Relaxed structures from a DFT study of Cu(acac)2 adsorbed on α-cristobalite SiO2(101) with 4.9 single silanols per nm²

They can include metastable forms and reference structures, such as a clean host or a free molecule. Learned potentials proposed many of the starting structures, and made any amorphous part.

A slab (C10CuH30O68Si32, net moment 1 μB), relaxed in r2SCAN+rVV10 with the first 40 atoms held:
141
Lattice="12.8567 0 0 -2.0524 12.6918 0 0 0 32" pbc="T T F"
H 7.08 2.814 5
H 3.353 5.987 5
H -0.375 9.16 5
H 8.755 12.333 5
H 1.73 0.184 5.474
H 10.859 3.357 5.474
H 7.132 6.53 5.474
H 3.405 9.703 5.474
O 5.86 1.102 6.332
O 2.133 4.275 6.332
O 11.262 7.448 6.332
O 7.535 10.621 6.332
Si 6.589 2.542 6.355
Si 2.862 5.715 6.355
Si -0.866 8.888 6.355
Si 8.264 12.061 6.355
Si 2.254 0.294 6.843
O 9.267 0.518 6.773
Si 11.383 3.467 6.843
O 5.539 3.691 6.773
Si 7.656 6.64 6.843
O 1.812 6.864 6.773
Si 3.929 9.813 6.843
O 10.941 10.037 6.773
O 0 2.816 6.898
O 9.129 5.989 6.898
O 5.402 9.162 6.898
O 1.675 12.335 6.898
Si 5.232 0.017 7.345
O 2.383 1.84 7.29
Si 1.505 3.19 7.345
O 11.512 5.013 7.29
Si 10.634 6.363 7.345
O 7.785 8.186 7.29
Si 6.907 9.536 7.345
O 4.058 11.358 7.29
O 7.806 2.577 7.414
O 4.078 5.75 7.414
O 0.351 8.923 7.414
O 9.48 12.096 7.414
Si 9.101 1.721 7.849
Si 5.373 4.892 7.845
O 10.411 2.668 7.866
O 6.68 5.842 7.865
Si 1.651 8.065 7.851
O 2.954 9.02 7.865
Si 10.779 11.24 7.855
O -0.772 12.189 7.866
O 5.276 0.662 8.817
O 1.577 3.806 8.831
O 10.683 6.97 8.843
O 6.921 10.157 8.837
O 8.864 1.169 9.348
O 5.123 4.311 9.327
O 1.456 7.494 9.35
O 10.577 10.701 9.369
O 0.163 2.111 10.245
O 1.845 11.638 10.241
Si 4.646 0.382 10.267
Si 0.944 3.532 10.284
O 9.25 5.289 10.261
Si 10.056 6.694 10.303
O 5.541 8.459 10.291
Si 6.309 9.885 10.305
O 3.595 1.552 10.618
O -0.09 4.73 10.597
O 9.041 7.899 10.656
O 5.289 11.076 10.69
Si 5.681 4.467 10.834
Si 9.407 1.332 10.861
O 7.15 3.811 10.919
Si 1.965 7.664 10.877
Si 11.092 10.862 10.896
O 10.882 0.686 10.962
O 3.437 7.034 11.068
O -0.281 10.253 11.06
Si 12.393 1.104 11.342
O 9.522 2.876 11.331
Si 8.65 4.237 11.341
O 5.831 6.022 11.255
O 2.069 9.221 11.305
O 5.824 0.414 11.367
O 2.093 3.533 11.419
O 11.214 6.662 11.436
Si 4.978 7.393 11.379
O 7.499 9.875 11.401
Si 1.264 10.623 11.357
O -1.687 12.406 11.38
Si 3.419 2.673 11.779
O 4.674 3.691 11.826
Si -0.294 5.824 11.776
O 0.935 6.878 11.841
Si 8.821 9.03 11.797
Si 5.073 12.247 11.793
O 8.427 0.512 11.85
O 10.101 10.025 11.866
O 12.475 1.918 12.751
O 8.726 4.871 12.835
O 1.501 11.369 12.787
H 8.435 5.784 12.947
O 5.082 8 12.881
H -0.467 4.085 13.131
H 3.274 0.984 13.222
O 3.261 1.949 13.22
O -0.413 5.049 13.195
H 5.949 8.272 13.201
O 8.54 8.287 13.21
O 4.852 11.648 13.283
H 3.943 11.396 13.476
H 12.235 1.443 13.566
H 1.099 10.916 13.564
H 2.539 8.868 13.782
H 9.162 8.467 13.945
H 7.321 12.453 13.964
H 10.27 5.886 14.404
O 0.257 9.818 14.591
H 2.435 7.375 14.729
C 2.155 8.425 14.701
C 0.675 8.619 14.794
Cu -1.547 10.425 14.788
O 9.505 11 14.766
O 10.617 8.643 14.917
H 1.821 2.099 14.976
C 7.616 12.363 15.012
C -0.15 7.541 15.105
C 11.312 7.586 15.125
O -0.832 12.165 15.092
C 9.095 12.162 15.076
H 0.316 6.58 15.255
C 0.532 0.484 15.446
C 11.985 0.542 15.434
C 10.53 6.336 15.366
H 7.102 11.485 15.403
H 9.346 0.569 15.536
H 2.636 8.947 15.534
H 11.515 1.456 15.768
C 1.314 1.693 15.855
H 11.115 5.599 15.914
H 9.609 6.568 15.9
H 0.681 2.459 16.297
H 2.093 1.398 16.559

A slab (C10CuH30O68Si32, net moment 1 μB), relaxed in r2SCAN+rVV10 with the first 40 atoms held:
141
Lattice="12.8567 0 0 -2.0524 12.6918 0 0 0 32" pbc="T T F"
H 7.08 2.814 5
H 3.353 5.987 5
H -0.375 9.16 5
H 8.755 12.333 5
H 1.73 0.184 5.474
H 10.859 3.357 5.474
H 7.132 6.53 5.474
H 3.405 9.703 5.474
O 5.86 1.102 6.332
O 2.133 4.275 6.332
O 11.262 7.448 6.332
O 7.535 10.621 6.332
Si 6.589 2.542 6.355
Si 2.862 5.715 6.355
Si -0.866 8.888 6.355
Si 8.264 12.061 6.355
Si 2.254 0.294 6.843
O 9.267 0.518 6.773
Si 11.383 3.467 6.843
O 5.539 3.691 6.773
Si 7.656 6.64 6.843
O 1.812 6.864 6.773
Si 3.929 9.813 6.843
O 10.941 10.037 6.773
O 0 2.816 6.898
O 9.129 5.989 6.898
O 5.402 9.162 6.898
O 1.675 12.335 6.898
Si 5.232 0.017 7.345
O 2.383 1.84 7.29
Si 1.505 3.19 7.345
O 11.512 5.013 7.29
Si 10.634 6.363 7.345
O 7.785 8.186 7.29
Si 6.907 9.536 7.345
O 4.058 11.358 7.29
O 7.806 2.577 7.414
O 4.078 5.75 7.414
O 0.351 8.923 7.414
O 9.48 12.096 7.414
Si 5.373 4.891 7.84
Si 9.105 1.722 7.854
O 10.411 2.672 7.865
O 6.68 5.842 7.866
Si 1.652 8.063 7.851
O 2.952 9.022 7.862
Si 10.78 11.238 7.855
O -0.774 12.192 7.865
O 5.228 0.657 8.826
O 1.543 3.838 8.817
O 10.712 6.991 8.826
O 6.916 10.162 8.838
O 5.137 4.276 9.312
O 1.475 7.469 9.34
O 8.905 1.195 9.372
O 10.581 10.676 9.359
O 9.253 5.322 10.218
Si 4.609 0.426 10.297
O 0.163 2.148 10.265
Si 0.911 3.586 10.271
Si 10.055 6.731 10.268
O 5.478 8.528 10.295
Si 6.281 9.933 10.306
O 1.779 11.698 10.313
O -0.138 4.766 10.604
O 9.03 7.942 10.566
O 3.594 1.628 10.664
O 5.3 11.156 10.679
Si 5.693 4.495 10.809
Si 9.416 1.384 10.896
Si 1.969 7.68 10.869
Si 11.077 10.851 10.892
O 7.159 3.835 10.955
O 10.891 0.759 11.074
O 5.847 6.063 11.145
O 3.433 7.042 11.106
O -0.304 10.241 11.099
O 2.089 9.248 11.224
Si 8.66 4.302 11.321
O -1.688 12.409 11.32
O 5.81 0.456 11.373
Si 12.434 1.128 11.374
O 9.527 2.937 11.355
O 2.083 3.64 11.377
O 11.186 6.723 11.422
Si 4.98 7.412 11.363
O 7.468 9.898 11.413
Si 1.24 10.611 11.393
Si 8.791 9.029 11.741
Si 3.395 2.785 11.785
O 4.693 3.751 11.837
Si -0.324 5.882 11.769
O 0.912 6.92 11.823
Si 5.064 12.3 11.808
O 8.41 0.588 11.88
O 10.048 10.044 11.853
O 8.733 5.133 12.723
O -0.183 1.871 12.805
O 5.193 7.941 12.883
O 1.367 11.196 12.901
H 8.708 7.26 13.078
H 6.112 8.077 13.145
O 8.511 8.209 13.127
H -0.451 4.186 13.212
O -0.478 5.152 13.207
H 2.254 11.378 13.235
O 4.742 11.639 13.244
O 3.205 2.182 13.277
H 2.311 1.887 13.478
H 12.27 1.426 13.583
H 8.543 4.665 13.555
H -1.249 12.067 13.795
H 5.691 3.142 13.949
H 5.354 11.83 13.981
O 11.402 0.35 14.626
H -1.417 10.521 14.645
H 5.791 9.625 14.722
C -1.659 11.58 14.681
Cu 9.617 1.018 14.827
O 7.829 1.642 14.783
C 9.725 11.822 14.78
C 5.974 3.056 15.002
H 11.048 5.346 15.024
O 6.817 11.958 14.978
O 10.376 2.737 15.133
C 7.446 2.814 15.085
C 8.862 10.762 15.05
C 7.473 10.867 15.125
H 9.293 9.778 15.152
H 5.43 2.197 15.394
H 7.212 8.743 15.352
C 6.635 9.662 15.414
C 9.711 3.766 15.479
C 8.31 3.863 15.451
H 5.671 3.968 15.512
H -1.167 12.031 15.548
H 7.862 4.791 15.779
C 10.522 4.953 15.898
H 9.906 5.735 16.337
H 6.216 9.764 16.418
H 11.285 4.634 16.609

A slab (C10CuH30O68Si32, net moment 1 μB), relaxed in r2SCAN+rVV10 with the first 40 atoms held:
141
Lattice="12.8567 0 0 -2.0524 12.6918 0 0 0 32" pbc="T T F"
H 7.08 2.814 5
H 3.353 5.987 5
H -0.375 9.16 5
H 8.755 12.333 5
H 1.73 0.184 5.474
H 10.859 3.357 5.474
H 7.132 6.53 5.474
H 3.405 9.703 5.474
O 5.86 1.102 6.332
O 2.133 4.275 6.332
O 11.262 7.448 6.332
O 7.535 10.621 6.332
Si 6.589 2.542 6.355
Si 2.862 5.715 6.355
Si -0.866 8.888 6.355
Si 8.264 12.061 6.355
Si 2.254 0.294 6.843
O 9.267 0.518 6.773
Si 11.383 3.467 6.843
O 5.539 3.691 6.773
Si 7.656 6.64 6.843
O 1.812 6.864 6.773
Si 3.929 9.813 6.843
O 10.941 10.037 6.773
O 0 2.816 6.898
O 9.129 5.989 6.898
O 5.402 9.162 6.898
O 1.675 12.335 6.898
Si 5.232 0.017 7.345
O 2.383 1.84 7.29
Si 1.505 3.19 7.345
O 11.512 5.013 7.29
Si 10.634 6.363 7.345
O 7.785 8.186 7.29
Si 6.907 9.536 7.345
O 4.058 11.358 7.29
O 7.806 2.577 7.414
O 4.078 5.75 7.414
O 0.351 8.923 7.414
O 9.48 12.096 7.414
Si 9.106 1.716 7.846
Si 10.775 11.236 7.846
O 10.405 2.676 7.865
Si 5.38 4.894 7.854
O 6.681 5.848 7.865
Si 1.649 8.066 7.854
O 2.954 9.019 7.865
O -0.775 12.189 7.865
O 5.274 0.638 8.836
O 1.519 3.819 8.835
O 10.625 7.03 8.81
O 6.948 10.192 8.812
O 8.918 1.105 9.327
O 10.545 10.636 9.325
O 5.209 4.339 9.366
O 1.461 7.508 9.361
Si 4.653 0.398 10.303
O 0.108 2.168 10.299
Si 0.895 3.583 10.305
O 9.264 5.364 10.291
Si 10.017 6.8 10.283
O 5.563 8.511 10.258
Si 6.319 9.944 10.268
O 1.794 11.688 10.304
O 3.64 1.611 10.64
O 5.272 11.125 10.604
O -0.108 4.794 10.669
O 8.985 7.978 10.667
Si 9.439 1.315 10.843
Si -1.746 10.827 10.827
Si 5.71 4.539 10.894
Si 1.98 7.698 10.884
O -0.28 10.17 10.948
O 10.906 0.683 11.06
O 7.182 3.909 11.121
O 3.461 7.08 11.066
O 9.558 2.886 11.188
O -1.587 12.397 11.181
O 5.822 6.094 11.318
O 11.242 6.849 11.327
O 2.09 9.253 11.316
O 5.815 0.401 11.427
Si 12.447 1.053 11.357
O 2.083 3.578 11.404
Si 8.742 4.266 11.354
Si 4.996 7.485 11.371
O 7.492 10.002 11.371
Si 1.216 10.612 11.371
O 8.396 0.573 11.828
Si 3.416 2.736 11.778
Si -0.34 5.964 11.773
Si 8.795 9.137 11.792
O 10.101 10.085 11.845
Si 5.093 12.233 11.775
O 4.664 3.769 11.862
O 0.976 6.899 11.87
O 9.08 4.897 12.818
O 5.221 8.237 12.799
O -0.253 1.604 12.879
O 1.299 11.193 12.882
H 1.291 12.143 13.035
H 0.65 1.621 13.217
O 3.191 1.943 13.181
O -0.668 5.348 13.239
H 4.992 10.552 13.225
O 4.945 11.516 13.219
H 11.252 5.122 13.331
O 8.559 8.521 13.272
H 7.651 8.249 13.453
H 8.663 4.5 13.601
H 4.864 7.756 13.582
H 2.686 8.791 13.771
H 3.327 2.491 13.978
H 7.935 1.507 14.095
H 0.416 3.509 14.434
O 4.016 6.712 14.624
C 2.345 8.368 14.717
O 5.737 3.324 14.785
Cu 4.896 5.025 14.809
C 2.764 6.937 14.825
H 1.267 8.488 14.785
O 3.245 4.06 14.939
H 9.076 6.907 14.937
H 6.531 0.998 15.03
C 7.388 1.667 15.029
C 6.944 3.095 15.1
C 2.094 4.583 15.146
C 1.831 5.954 15.136
O 6.511 5.996 15.095
H 0.807 6.261 15.278
C 0.969 3.624 15.37
C 7.872 4.087 15.471
C 7.611 5.465 15.461
H 2.826 8.945 15.511
H 1.349 2.656 15.694
H 8.068 1.42 15.844
H 8.846 3.759 15.809
C 8.698 6.423 15.842
H 0.262 4.015 16.102
H 9.521 5.925 16.351
H 8.286 7.209 16.475

A slab (C10CuH30O68Si32, net moment 1 μB), relaxed in r2SCAN+rVV10 with the first 40 atoms held:
141
Lattice="12.8567 0 0 -2.0524 12.6918 0 0 0 32" pbc="T T F"
H 7.08 2.814 5
H 3.353 5.987 5
H -0.375 9.16 5
H 8.755 12.333 5
H 1.73 0.184 5.474
H 10.859 3.357 5.474
H 7.132 6.53 5.474
H 3.405 9.703 5.474
O 5.86 1.102 6.332
O 2.133 4.275 6.332
O 11.262 7.448 6.332
O 7.535 10.621 6.332
Si 6.589 2.542 6.355
Si 2.862 5.715 6.355
Si -0.866 8.888 6.355
Si 8.264 12.061 6.355
Si 2.254 0.294 6.843
O 9.267 0.518 6.773
Si 11.383 3.467 6.843
O 5.539 3.691 6.773
Si 7.656 6.64 6.843
O 1.812 6.864 6.773
Si 3.929 9.813 6.843
O 10.941 10.037 6.773
O 0 2.816 6.898
O 9.129 5.989 6.898
O 5.402 9.162 6.898
O 1.675 12.335 6.898
Si 5.232 0.017 7.345
O 2.383 1.84 7.29
Si 1.505 3.19 7.345
O 11.512 5.013 7.29
Si 10.634 6.363 7.345
O 7.785 8.186 7.29
Si 6.907 9.536 7.345
O 4.058 11.358 7.29
O 7.806 2.577 7.414
O 4.078 5.75 7.414
O 0.351 8.923 7.414
O 9.48 12.096 7.414
Si 9.106 1.719 7.853
O 10.407 2.677 7.864
Si 5.377 4.891 7.858
O 6.681 5.845 7.865
Si 1.651 8.07 7.861
O 2.958 9.017 7.862
Si 10.776 11.237 7.85
O -0.776 12.19 7.864
O 5.263 0.645 8.827
O 1.517 3.831 8.824
O 10.643 6.99 8.832
O 6.96 10.171 8.818
O 10.54 10.662 9.34
O 8.924 1.148 9.353
O 5.183 4.334 9.366
O 1.456 7.564 9.388
O 0.037 2.183 10.244
O 5.469 8.508 10.214
Si 6.247 9.932 10.235
O 1.709 11.688 10.224
Si 4.575 0.397 10.262
Si 0.838 3.592 10.262
O 9.17 5.345 10.268
Si 9.961 6.76 10.27
O 5.223 11.149 10.498
O 3.572 1.629 10.56
O -0.163 4.816 10.594
O 8.949 7.975 10.595
Si 9.367 1.351 10.898
Si 5.62 4.536 10.915
Si 1.897 7.773 10.937
Si 11.026 10.87 10.87
O -0.364 10.241 11.068
O 10.843 0.764 11.175
O 7.095 3.948 11.189
O 3.373 7.173 11.182
O -1.699 12.437 11.241
O 9.459 2.917 11.285
O 5.711 6.101 11.309
O 5.73 0.4 11.397
Si 12.396 1.131 11.383
O 1.997 3.598 11.39
Si 8.648 4.304 11.406
O 11.117 6.779 11.405
Si 4.931 7.511 11.383
O 1.986 9.321 11.401
O 7.383 9.959 11.388
Si 1.149 10.712 11.402
Si 3.311 2.713 11.732
Si -0.406 5.927 11.747
Si 8.707 9.098 11.742
Si 5.004 12.218 11.701
O 8.315 0.537 11.814
O 4.57 3.728 11.85
O 9.976 10.097 11.834
O 0.847 6.943 11.854
O -0.201 1.803 12.846
O 5.187 8.249 12.818
O 1.258 11.559 12.77
O 8.893 4.979 12.874
O 2.935 1.934 13.11
H 6.098 8.25 13.147
H 4.968 10.421 13.05
O 4.772 11.37 13.064
H 3.27 1.031 13.221
H 0.715 1.754 13.159
H 9.81 4.965 13.181
O -0.744 5.188 13.162
O 8.351 8.366 13.154
H -0.371 4.31 13.302
H 8.721 7.49 13.306
H 1.673 11.227 13.611
H 0.458 9.021 13.822
H 10.131 0.173 14.231
H 5.701 3.65 14.681
H 10.023 1.86 14.774
H 7.833 2.647 14.773
H 4.217 2.69 14.928
C 0.622 9.093 14.901
C 9.781 0.831 15.031
C 7.419 1.673 15
O 2.394 10.657 14.968
C 8.306 0.613 15.216
C 6.035 1.58 15.178
C 2.06 9.43 15.173
O 5.38 0.495 15.326
C 5.238 2.852 15.261
H 0.342 8.138 15.341
H -0.025 9.886 15.278
Cu 4.142 11.453 15.356
C 2.931 8.431 15.579
O 5.918 12.136 15.58
H 4.752 6.499 15.701
H 2.532 7.434 15.708
H 6.179 7.579 15.727
O 4.923 9.718 15.651
C 4.315 8.614 15.751
H 10.314 0.541 15.938
C 5.166 7.425 16.097
H 5.212 3.167 16.309
H 5.223 7.336 17.185

The free adsorbate (C10CuH14O4, net moment 1 μB), relaxed in r2SCAN+rVV10:
29
C10CuH14O4
Cu -0.001 0.001 -0.019
C 3.698 -1.937 -0.396
C 2.212 -1.773 -0.247
O 1.811 -0.569 -0.181
C 1.391 -2.903 -0.191
C -0.001 -2.844 -0.071
C -0.798 -4.116 -0.003
O -0.688 -1.777 -0.011
H 4.001 -2.981 -0.419
H 4.019 -1.446 -1.317
H 4.199 -1.427 0.427
H 1.858 -3.876 -0.244
H -0.176 -5.002 -0.098
H -1.552 -4.108 -0.791
H -1.333 -4.148 0.948
C 0.799 4.078 0.548
C 0 2.827 0.311
O 0.687 1.761 0.229
C -1.391 2.903 0.196
C -2.213 1.791 -0.011
C -3.699 1.975 -0.137
O -1.812 0.589 -0.107
H 1.35 3.974 1.485
H 1.54 4.185 -0.245
H 0.176 4.968 0.59
H -1.857 3.875 0.272
H -3.999 3.015 -0.036
H -4.199 1.373 0.623
H -4.023 1.594 -1.107
